Relaxed crystal structures

LiN (Immm), relaxed in MS2:
{"group": "Immm", "cell": {"a": 3.057, "b": 4.38, "c": 10.654}, "sites": [["Li", "2a", 0, 0, 0], ["Li", "2c", 0.5, 0.5, 0], ["Li", "4i", 0, 0, 0.2474], ["N", "8l", 0, 0.3559, 0.1229]]}
